Relaxed crystal structures

K4ZnAs2 (R-3m), relaxed in PBE:
{"group": "R-3m", "cell": {"a": 5.789, "c": 27.136}, "sites": [["Zn", "3a", 0, 0, 0], ["As", "6c", 0, 0, 0.0855], ["K", "6c", 0, 0, 0.2087], ["K", "6c", 0, 0, 0.3847]]}

La4As3 (R-3m), relaxed in PBE:
{"group": "R-3m", "cell": {"a": 4.349, "c": 41.572}, "sites": [["La", "6c", 0, 0, 0.1262], ["La", "6c", 0, 0, 0.2912], ["As", "3a", 0, 0, 0], ["As", "6c", 0, 0, 0.4204]]}

Li2Ca2Te3 (R-3m), relaxed in PBE:
{"group": "R-3m", "cell": {"a": 4.55, "c": 33.395}, "sites": [["Te", "3a", 0, 0, 0], ["Te", "6c", 0, 0, 0.2231], ["Ca", "6c", 0, 0, 0.3884], ["Li", "6c", 0, 0, 0.1386]]}

Li2Sr2Te3 (R-3m), relaxed in PBE:
{"group": "R-3m", "cell": {"a": 4.696, "c": 34.746}, "sites": [["Te", "3a", 0, 0, 0], ["Te", "6c", 0, 0, 0.2202], ["Sr", "6c", 0, 0, 0.3897], ["Li", "6c", 0, 0, 0.1393]]}

Y3Te4 (R-3m), relaxed in PBE:
{"group": "R-3m", "cell": {"a": 4.361, "c": 43.796}, "sites": [["Y", "3a", 0, 0, 0], ["Y", "6c", 0, 0, 0.4201], ["Te", "6c", 0, 0, 0.1235], ["Te", "6c", 0, 0, 0.2918]]}

Li2Eu2Te3 (R-3m), relaxed in PBE:
{"group": "R-3m", "cell": {"a": 4.62, "c": 34.116}, "sites": [["Te", "3a", 0, 0, 0], ["Te", "6c", 0, 0, 0.2214], ["Eu", "6c", 0, 0, 0.3888], ["Li", "6c", 0, 0, 0.1386]]}

Li2Ba2Te3 (R-3m), relaxed in PBE:
{"group": "R-3m", "cell": {"a": 4.857, "c": 36.216}, "sites": [["Te", "3a", 0, 0, 0], ["Te", "6c", 0, 0, 0.2176], ["Ba", "6c", 0, 0, 0.3912], ["Li", "6c", 0, 0, 0.1403]]}

Na2Ba2Te3 (R-3m), relaxed in PBE:
{"group": "R-3m", "cell": {"a": 5.063, "c": 37.036}, "sites": [["Te", "3a", 0, 0, 0], ["Te", "6c", 0, 0, 0.2249], ["Ba", "6c", 0, 0, 0.3877], ["Na", "6c", 0, 0, 0.1386]]}

CaLa2Te4 (R-3m), relaxed in PBE:
{"group": "R-3m", "cell": {"a": 4.646, "c": 44.567}, "sites": [["Ca", "3a", 0, 0, 0], ["La", "6c", 0, 0, 0.4205], ["Te", "6c", 0, 0, 0.1226], ["Te", "6c", 0, 0, 0.2931]]}
